Relaxed structures from a DFT study of Cu(P(CH3)3)Cp adsorbed on Al-terminated θ-CuAl2(001)

They can include metastable forms and reference structures, such as a clean host or a free molecule. Learned potentials proposed many of the starting structures, and made any amorphous part.

A slab (Al80C8Cu31H14P), relaxed in rev-vdW-DF2 with the first 60 atoms held:
134
Lattice="13.5152 0 0 0 13.5152 0 0 0 25" pbc="T T F"
Al 2.275 0.068 6
Al 5.474 0.428 6
Al 13.447 2.275 6
Al 3.131 2.635 6
Al 7.681 2.771 6
Al 10.88 3.131 6
Al 5.338 4.978 6
Al 8.537 5.338 6
Al 13.087 5.474 6
Al 2.771 5.834 6
Al 10.744 7.681 6
Al 0.428 8.041 6
Al 4.978 8.177 6
Al 8.177 8.537 6
Al 2.635 10.384 6
Al 5.834 10.744 6
Al 10.384 10.88 6
Al 0.068 11.24 6
Al 8.041 13.087 6
Al 11.24 13.447 6
Cu 0 0 7.218
Cu 9.461 1.352 7.218
Cu 5.406 2.703 7.218
Cu 1.352 4.055 7.218
Cu 10.812 5.406 7.218
Cu 6.758 6.758 7.218
Cu 2.703 8.109 7.218
Cu 12.164 9.461 7.218
Cu 8.109 10.812 7.218
Cu 4.055 12.164 7.218
Al 3.987 0.924 8.435
Al 7.186 1.284 8.435
Al 11.736 1.419 8.435
Al 1.419 1.779 8.435
Al 9.393 3.627 8.435
Al 12.591 3.987 8.435
Al 3.627 4.122 8.435
Al 6.826 4.482 8.435
Al 1.284 6.33 8.435
Al 4.482 6.69 8.435
Al 9.033 6.826 8.435
Al 12.232 7.186 8.435
Al 6.69 9.033 8.435
Al 9.889 9.393 8.435
Al 0.924 9.529 8.435
Al 4.122 9.889 8.435
Al 12.096 11.736 8.435
Al 1.779 12.096 8.435
Al 6.33 12.232 8.435
Al 9.529 12.591 8.435
Cu 0 0 9.653
Cu 9.461 1.352 9.653
Cu 5.406 2.703 9.653
Cu 1.352 4.055 9.653
Cu 10.812 5.406 9.653
Cu 6.758 6.758 9.653
Cu 2.703 8.109 9.653
Cu 12.164 9.461 9.653
Cu 8.109 10.812 9.653
Cu 4.055 12.164 9.653
Al 2.269 0.112 10.797
Al 5.458 0.437 10.846
Al 3.119 2.623 10.79
Al 7.699 2.775 10.799
Al 10.907 3.124 10.822
Al 8.537 5.301 10.796
Al 13.102 5.506 10.782
Al 2.798 5.815 10.813
Al 10.722 7.706 10.799
Al 0.431 8.039 10.819
Al 4.984 8.179 10.821
Al 8.182 8.537 10.809
Al 2.611 10.392 10.809
Al 5.821 10.724 10.808
Al 10.388 10.892 10.809
Al 0.078 11.24 10.811
Al 7.998 13.092 10.799
Al 11.232 13.42 10.797
Al 13.452 2.284 10.886
Al 5.342 4.969 10.851
Cu 0.003 0.044 12.14
Cu 9.444 1.323 12.09
Cu 5.42 2.707 12.135
Cu 1.352 4.019 12.138
Cu 10.794 5.43 12.088
Cu 6.764 6.718 12.146
Cu 2.705 8.106 12.129
Cu 12.167 9.463 12.127
Cu 8.094 10.814 12.121
Cu 4.04 12.18 12.125
Al 3.778 1.011 13.018
Al 7.08 4.375 13.043
Al 9.062 6.922 13.025
Al 7.18 1.238 13.091
Al 11.705 1.421 13.077
Al 3.628 4.124 13.103
Al 12.615 4.122 13.123
Al 1.264 6.322 13.095
Al 4.46 6.615 13.091
Al 12.282 7.169 13.067
Al 6.644 9.027 13.084
Al 9.886 9.402 13.109
Al 0.938 9.578 13.095
Al 4.166 9.889 13.077
Al 12.067 11.755 13.09
Al 1.749 12.064 13.052
Al 6.326 12.274 13.086
Al 9.568 12.566 13.073
Al 9.628 3.527 13.265
Al 1.261 1.837 13.448
Cu 11.489 2.958 14.98
H 8.768 5.534 15.599
H 1.796 13.235 15.589
C 1.093 1.862 15.661
C 1.002 0.428 15.831
H 2.038 2.405 15.769
C 13.382 2.406 16.227
H 8.098 2.805 16.229
H 10.285 6.281 16.171
C 13.264 0.108 16.331
C 9.495 5.559 16.424
H 13.294 3.446 16.546
H 12.874 12.62 16.493
C 12.573 1.322 16.619
P 10.222 3.895 16.645
H 11.614 1.369 17.135
C 8.767 2.877 17.101
H 8.984 5.881 17.345
H 9.089 1.86 17.369
H 8.22 3.322 17.945
H 11.886 4.859 18.136
C 11.091 4.11 18.254
H 11.551 3.169 18.581
H 10.386 4.458 19.024

A slab (Al80C8Cu31H14P), relaxed in rev-vdW-DF2 with the first 60 atoms held:
134
Lattice="13.5152 0 0 0 13.5152 0 0 0 25" pbc="T T F"
Al 2.275 0.068 6
Al 5.474 0.428 6
Al 13.447 2.275 6
Al 3.131 2.635 6
Al 7.681 2.771 6
Al 10.88 3.131 6
Al 5.338 4.978 6
Al 8.537 5.338 6
Al 13.087 5.474 6
Al 2.771 5.834 6
Al 10.744 7.681 6
Al 0.428 8.041 6
Al 4.978 8.177 6
Al 8.177 8.537 6
Al 2.635 10.384 6
Al 5.834 10.744 6
Al 10.384 10.88 6
Al 0.068 11.24 6
Al 8.041 13.087 6
Al 11.24 13.447 6
Cu 0 0 7.218
Cu 9.461 1.352 7.218
Cu 5.406 2.703 7.218
Cu 1.352 4.055 7.218
Cu 10.812 5.406 7.218
Cu 6.758 6.758 7.218
Cu 2.703 8.109 7.218
Cu 12.164 9.461 7.218
Cu 8.109 10.812 7.218
Cu 4.055 12.164 7.218
Al 3.987 0.924 8.435
Al 7.186 1.284 8.435
Al 11.736 1.419 8.435
Al 1.419 1.779 8.435
Al 9.393 3.627 8.435
Al 12.591 3.987 8.435
Al 3.627 4.122 8.435
Al 6.826 4.482 8.435
Al 1.284 6.33 8.435
Al 4.482 6.69 8.435
Al 9.033 6.826 8.435
Al 12.232 7.186 8.435
Al 6.69 9.033 8.435
Al 9.889 9.393 8.435
Al 0.924 9.529 8.435
Al 4.122 9.889 8.435
Al 12.096 11.736 8.435
Al 1.779 12.096 8.435
Al 6.33 12.232 8.435
Al 9.529 12.591 8.435
Cu 0 0 9.653
Cu 9.461 1.352 9.653
Cu 5.406 2.703 9.653
Cu 1.352 4.055 9.653
Cu 10.812 5.406 9.653
Cu 6.758 6.758 9.653
Cu 2.703 8.109 9.653
Cu 12.164 9.461 9.653
Cu 8.109 10.812 9.653
Cu 4.055 12.164 9.653
Al 2.287 0.085 10.813
Al 5.496 0.435 10.797
Al 13.438 2.287 10.818
Al 3.119 2.622 10.813
Al 7.696 2.792 10.827
Al 10.904 3.126 10.79
Al 5.315 4.987 10.809
Al 13.08 5.49 10.816
Al 2.779 5.831 10.823
Al 10.712 7.679 10.783
Al 0.411 8.02 10.811
Al 4.985 8.182 10.812
Al 8.191 8.509 10.801
Al 2.62 10.388 10.814
Al 5.829 10.717 10.823
Al 10.381 10.869 10.831
Al 0.083 11.233 10.808
Al 8.021 13.103 10.791
Al 11.235 13.407 10.801
Al 8.535 5.333 10.881
Cu 0.002 0.003 12.124
Cu 9.475 1.325 12.095
Cu 5.384 2.707 12.104
Cu 1.345 4.061 12.133
Cu 10.772 5.421 12.137
Cu 6.771 6.724 12.134
Cu 2.687 8.107 12.125
Cu 12.154 9.458 12.114
Cu 8.099 10.801 12.129
Cu 4.068 12.155 12.126
Al 9.832 9.191 13.002
Al 6.386 12.408 12.998
Al 9.585 12.555 13.049
Al 3.962 0.926 13.089
Al 11.757 1.483 13.057
Al 1.476 1.765 13.086
Al 9.475 3.573 13.134
Al 12.572 3.983 13.104
Al 3.637 4.182 13.086
Al 6.841 4.433 13.121
Al 1.185 6.358 13.081
Al 4.471 6.67 13.098
Al 12.2 7.193 13.104
Al 6.654 9.015 13.084
Al 0.92 9.574 13.079
Al 4.173 9.859 13.086
Al 12.07 11.739 13.093
Al 1.775 12.054 13.082
Al 7.226 1.408 13.203
Al 8.95 6.688 13.387
Cu 7.885 3.082 15.009
C 8.642 6.629 15.596
H 8.763 7.716 15.566
H 7.581 12.727 15.654
H 10.173 0.368 15.765
H 6.406 6.47 15.805
H 10.752 5.936 16.002
C 7.389 6.024 15.953
C 9.681 5.75 16.074
C 7.266 13.295 16.54
H 6.18 13.454 16.471
P 8.138 1.392 16.592
C 9.083 4.63 16.638
C 7.648 4.794 16.567
C 9.889 0.861 16.708
H 10.547 1.729 16.847
H 9.628 3.821 17.121
H 6.892 4.189 17.067
H 7.498 12.717 17.448
H 10.03 0.153 17.54
C 7.746 1.899 18.319
H 6.663 2.072 18.409
H 8.268 2.824 18.593
H 8.034 1.101 19.018

A slab (Al80C8Cu31H14P), relaxed in rev-vdW-DF2 with the first 60 atoms held:
134
Lattice="13.5152 0 0 0 13.5152 0 0 0 25" pbc="T T F"
Al 2.275 0.068 6
Al 5.474 0.428 6
Al 13.447 2.275 6
Al 3.131 2.635 6
Al 7.681 2.771 6
Al 10.88 3.131 6
Al 5.338 4.978 6
Al 8.537 5.338 6
Al 13.087 5.474 6
Al 2.771 5.834 6
Al 10.744 7.681 6
Al 0.428 8.041 6
Al 4.978 8.177 6
Al 8.177 8.537 6
Al 2.635 10.384 6
Al 5.834 10.744 6
Al 10.384 10.88 6
Al 0.068 11.24 6
Al 8.041 13.087 6
Al 11.24 13.447 6
Cu 0 0 7.218
Cu 9.461 1.352 7.218
Cu 5.406 2.703 7.218
Cu 1.352 4.055 7.218
Cu 10.812 5.406 7.218
Cu 6.758 6.758 7.218
Cu 2.703 8.109 7.218
Cu 12.164 9.461 7.218
Cu 8.109 10.812 7.218
Cu 4.055 12.164 7.218
Al 3.987 0.924 8.435
Al 7.186 1.284 8.435
Al 11.736 1.419 8.435
Al 1.419 1.779 8.435
Al 9.393 3.627 8.435
Al 12.591 3.987 8.435
Al 3.627 4.122 8.435
Al 6.826 4.482 8.435
Al 1.284 6.33 8.435
Al 4.482 6.69 8.435
Al 9.033 6.826 8.435
Al 12.232 7.186 8.435
Al 6.69 9.033 8.435
Al 9.889 9.393 8.435
Al 0.924 9.529 8.435
Al 4.122 9.889 8.435
Al 12.096 11.736 8.435
Al 1.779 12.096 8.435
Al 6.33 12.232 8.435
Al 9.529 12.591 8.435
Cu 0 0 9.653
Cu 9.461 1.352 9.653
Cu 5.406 2.703 9.653
Cu 1.352 4.055 9.653
Cu 10.812 5.406 9.653
Cu 6.758 6.758 9.653
Cu 2.703 8.109 9.653
Cu 12.164 9.461 9.653
Cu 8.109 10.812 9.653
Cu 4.055 12.164 9.653
Al 2.287 0.088 10.811
Al 5.505 0.429 10.789
Al 13.432 2.277 10.816
Al 3.132 2.619 10.82
Al 10.897 3.119 10.803
Al 5.3 4.987 10.773
Al 8.528 5.317 10.832
Al 13.101 5.487 10.813
Al 2.766 5.829 10.814
Al 10.719 7.671 10.797
Al 0.415 8.026 10.814
Al 4.989 8.233 10.793
Al 8.195 8.522 10.788
Al 2.618 10.394 10.809
Al 5.846 10.77 10.845
Al 10.386 10.889 10.841
Al 0.077 11.234 10.814
Al 8.022 13.112 10.799
Al 11.23 13.431 10.801
Al 7.674 2.774 10.886
Cu 0.006 0.001 12.123
Cu 9.417 1.38 12.14
Cu 5.433 2.685 12.138
Cu 1.349 4.051 12.133
Cu 10.841 5.401 12.092
Cu 6.75 6.79 12.087
Cu 2.7 8.115 12.123
Cu 12.134 9.457 12.136
Cu 8.127 10.812 12.141
Cu 4.067 12.17 12.123
Al 4.458 6.629 13.029
Al 9.801 9.136 13.022
Al 6.403 12.447 13.02
Al 3.983 0.924 13.092
Al 11.721 1.42 13.1
Al 1.487 1.757 13.085
Al 9.42 3.653 13.114
Al 12.57 3.907 13.075
Al 3.637 4.136 13.101
Al 6.718 4.546 13.103
Al 1.236 6.346 13.093
Al 12.26 7.171 13.089
Al 6.644 9.061 13.064
Al 0.918 9.573 13.082
Al 4.16 9.886 13.088
Al 12.053 11.757 13.094
Al 1.778 12.052 13.077
Al 9.582 12.605 13.059
Al 8.966 6.58 13.286
Al 7.236 1.446 13.451
Cu 8.286 4.772 15.004
H 5.845 7.394 15.619
H 8.681 13.318 15.588
C 7.296 1.582 15.667
C 8.537 0.857 15.833
H 6.317 1.103 15.77
H 8.496 8.503 15.824
C 7.53 2.901 16.233
C 9.503 1.718 16.327
H 10.554 1.483 16.485
H 6.716 3.562 16.534
C 8.884 2.972 16.615
H 5.356 5.978 16.582
P 7.77 6.327 16.636
C 6.018 6.856 16.564
C 8.653 7.929 16.748
H 9.733 7.752 16.853
H 9.378 3.791 17.136
H 5.773 7.521 17.407
H 8.287 8.508 17.609
C 7.917 5.734 18.373
H 7.384 4.783 18.505
H 8.975 5.572 18.624
H 7.5 6.483 19.062

A slab (Al80C8Cu31H14P), relaxed in rev-vdW-DF2 with the first 60 atoms held:
134
Lattice="13.5152 0 0 0 13.5152 0 0 0 25" pbc="T T F"
Al 2.275 0.068 6
Al 5.474 0.428 6
Al 13.447 2.275 6
Al 3.131 2.635 6
Al 7.681 2.771 6
Al 10.88 3.131 6
Al 5.338 4.978 6
Al 8.537 5.338 6
Al 13.087 5.474 6
Al 2.771 5.834 6
Al 10.744 7.681 6
Al 0.428 8.041 6
Al 4.978 8.177 6
Al 8.177 8.537 6
Al 2.635 10.384 6
Al 5.834 10.744 6
Al 10.384 10.88 6
Al 0.068 11.24 6
Al 8.041 13.087 6
Al 11.24 13.447 6
Cu 0 0 7.218
Cu 9.461 1.352 7.218
Cu 5.406 2.703 7.218
Cu 1.352 4.055 7.218
Cu 10.812 5.406 7.218
Cu 6.758 6.758 7.218
Cu 2.703 8.109 7.218
Cu 12.164 9.461 7.218
Cu 8.109 10.812 7.218
Cu 4.055 12.164 7.218
Al 3.987 0.924 8.435
Al 7.186 1.284 8.435
Al 11.736 1.419 8.435
Al 1.419 1.779 8.435
Al 9.393 3.627 8.435
Al 12.591 3.987 8.435
Al 3.627 4.122 8.435
Al 6.826 4.482 8.435
Al 1.284 6.33 8.435
Al 4.482 6.69 8.435
Al 9.033 6.826 8.435
Al 12.232 7.186 8.435
Al 6.69 9.033 8.435
Al 9.889 9.393 8.435
Al 0.924 9.529 8.435
Al 4.122 9.889 8.435
Al 12.096 11.736 8.435
Al 1.779 12.096 8.435
Al 6.33 12.232 8.435
Al 9.529 12.591 8.435
Cu 0 0 9.653
Cu 9.461 1.352 9.653
Cu 5.406 2.703 9.653
Cu 1.352 4.055 9.653
Cu 10.812 5.406 9.653
Cu 6.758 6.758 9.653
Cu 2.703 8.109 9.653
Cu 12.164 9.461 9.653
Cu 8.109 10.812 9.653
Cu 4.055 12.164 9.653
Al 2.304 0.075 10.818
Al 5.471 0.433 10.842
Al 13.445 2.269 10.843
Al 3.138 2.6 10.804
Al 7.687 2.764 10.805
Al 10.903 3.116 10.801
Al 5.303 4.989 10.797
Al 8.54 5.303 10.797
Al 13.095 5.48 10.814
Al 2.772 5.825 10.81
Al 10.723 7.689 10.812
Al 0.413 8.018 10.81
Al 4.983 8.198 10.79
Al 8.194 8.534 10.803
Al 2.607 10.394 10.8
Al 5.83 10.74 10.835
Al 10.38 10.899 10.819
Al 0.077 11.24 10.815
Al 7.996 13.103 10.838
Al 11.236 13.427 10.812
Cu 0.018 0.014 12.136
Cu 9.451 1.332 12.118
Cu 5.398 2.729 12.091
Cu 1.348 4.019 12.134
Cu 10.812 5.409 12.118
Cu 6.753 6.728 12.11
Cu 2.676 8.1 12.114
Cu 12.149 9.458 12.125
Cu 8.074 10.832 12.149
Cu 4.062 12.144 12.124
Al 6.929 4.443 13.008
Al 4.152 9.831 13.045
Al 7.175 1.321 13.134
Al 11.733 1.45 13.091
Al 1.65 1.701 13.051
Al 9.41 3.61 13.106
Al 12.567 3.935 13.088
Al 3.631 4.172 13.066
Al 1.246 6.313 13.094
Al 4.462 6.667 13.086
Al 9.038 6.868 13.074
Al 12.283 7.167 13.076
Al 6.643 8.987 13.058
Al 9.858 9.357 13.09
Al 0.923 9.583 13.075
Al 12.07 11.749 13.097
Al 1.778 12.06 13.097
Al 9.58 12.571 13.091
Al 6.296 12.208 13.215
Al 4.197 0.869 13.3
H 6.028 10.846 14.863
Cu 6.113 0.214 15.075
H 5.374 3.782 15.513
C 6.08 11.677 15.601
H 7.094 3.662 15.973
H 3.869 11.793 16.087
H 8.255 11.487 16.203
C 6.065 3.493 16.32
C 7.22 11.633 16.511
C 4.896 11.797 16.452
H 3.418 1.946 16.63
P 5.83 1.725 16.735
H 5.869 4.123 17.202
C 4.137 1.744 17.438
C 6.741 11.717 17.808
C 5.315 11.817 17.774
H 3.912 0.76 17.865
H 7.958 1.665 17.894
C 6.909 1.572 18.209
H 4.045 2.521 18.212
H 4.667 11.906 18.646
H 6.772 0.586 18.665
H 7.353 11.712 18.71
H 6.675 2.363 18.938

A slab (Al80C8Cu31H14P), relaxed in rev-vdW-DF2 with the first 60 atoms held:
134
Lattice="13.5152 0 0 0 13.5152 0 0 0 25" pbc="T T F"
Al 2.275 0.068 6
Al 5.474 0.428 6
Al 13.447 2.275 6
Al 3.131 2.635 6
Al 7.681 2.771 6
Al 10.88 3.131 6
Al 5.338 4.978 6
Al 8.537 5.338 6
Al 13.087 5.474 6
Al 2.771 5.834 6
Al 10.744 7.681 6
Al 0.428 8.041 6
Al 4.978 8.177 6
Al 8.177 8.537 6
Al 2.635 10.384 6
Al 5.834 10.744 6
Al 10.384 10.88 6
Al 0.068 11.24 6
Al 8.041 13.087 6
Al 11.24 13.447 6
Cu 0 0 7.218
Cu 9.461 1.352 7.218
Cu 5.406 2.703 7.218
Cu 1.352 4.055 7.218
Cu 10.812 5.406 7.218
Cu 6.758 6.758 7.218
Cu 2.703 8.109 7.218
Cu 12.164 9.461 7.218
Cu 8.109 10.812 7.218
Cu 4.055 12.164 7.218
Al 3.987 0.924 8.435
Al 7.186 1.284 8.435
Al 11.736 1.419 8.435
Al 1.419 1.779 8.435
Al 9.393 3.627 8.435
Al 12.591 3.987 8.435
Al 3.627 4.122 8.435
Al 6.826 4.482 8.435
Al 1.284 6.33 8.435
Al 4.482 6.69 8.435
Al 9.033 6.826 8.435
Al 12.232 7.186 8.435
Al 6.69 9.033 8.435
Al 9.889 9.393 8.435
Al 0.924 9.529 8.435
Al 4.122 9.889 8.435
Al 12.096 11.736 8.435
Al 1.779 12.096 8.435
Al 6.33 12.232 8.435
Al 9.529 12.591 8.435
Cu 0 0 9.653
Cu 9.461 1.352 9.653
Cu 5.406 2.703 9.653
Cu 1.352 4.055 9.653
Cu 10.812 5.406 9.653
Cu 6.758 6.758 9.653
Cu 2.703 8.109 9.653
Cu 12.164 9.461 9.653
Cu 8.109 10.812 9.653
Cu 4.055 12.164 9.653
Al 2.268 0.112 10.795
Al 5.458 0.438 10.847
Al 3.119 2.622 10.791
Al 7.698 2.774 10.799
Al 10.904 3.125 10.827
Al 8.536 5.299 10.795
Al 13.102 5.509 10.779
Al 2.799 5.816 10.812
Al 10.722 7.708 10.797
Al 0.432 8.041 10.82
Al 4.984 8.18 10.821
Al 8.182 8.538 10.807
Al 2.611 10.393 10.81
Al 5.821 10.724 10.809
Al 10.389 10.895 10.808
Al 0.078 11.242 10.811
Al 7.999 13.094 10.799
Al 11.233 13.425 10.802
Al 13.45 2.285 10.887
Al 5.342 4.968 10.852
Cu 0 0.049 12.143
Cu 9.445 1.324 12.09
Cu 5.419 2.706 12.136
Cu 1.354 4.022 12.135
Cu 10.791 5.43 12.089
Cu 6.764 6.716 12.146
Cu 2.705 8.108 12.129
Cu 12.168 9.464 12.127
Cu 8.094 10.816 12.121
Cu 4.042 12.179 12.124
Al 3.774 1.007 13.018
Al 7.083 4.373 13.044
Al 9.062 6.93 13.016
Al 7.182 1.243 13.096
Al 11.701 1.429 13.091
Al 3.629 4.128 13.101
Al 12.619 4.131 13.122
Al 1.266 6.324 13.095
Al 4.461 6.618 13.092
Al 12.284 7.17 13.065
Al 6.647 9.026 13.084
Al 9.887 9.407 13.11
Al 0.939 9.582 13.095
Al 4.17 9.889 13.076
Al 12.066 11.757 13.091
Al 1.751 12.069 13.051
Al 6.328 12.279 13.085
Al 9.567 12.569 13.074
Al 9.632 3.523 13.28
Al 1.258 1.844 13.448
Cu 11.502 2.982 14.991
H 8.77 5.598 15.578
H 1.691 13.216 15.598
C 1.097 1.877 15.658
C 0.938 0.451 15.846
H 2.068 2.375 15.758
H 10.307 6.388 16.027
C 13.421 2.488 16.231
C 13.194 0.199 16.364
H 8.159 2.912 16.378
C 9.539 5.675 16.361
H 13.379 3.537 16.524
H 12.758 12.733 16.544
C 12.565 1.449 16.646
P 10.293 4.031 16.637
H 11.628 1.546 17.193
C 8.863 3.037 17.214
H 9.072 6.045 17.287
H 9.199 2.04 17.532
H 12.011 5.088 17.997
H 8.35 3.533 18.052
C 11.227 4.343 18.193
H 11.707 3.424 18.553
H 10.554 4.732 18.972
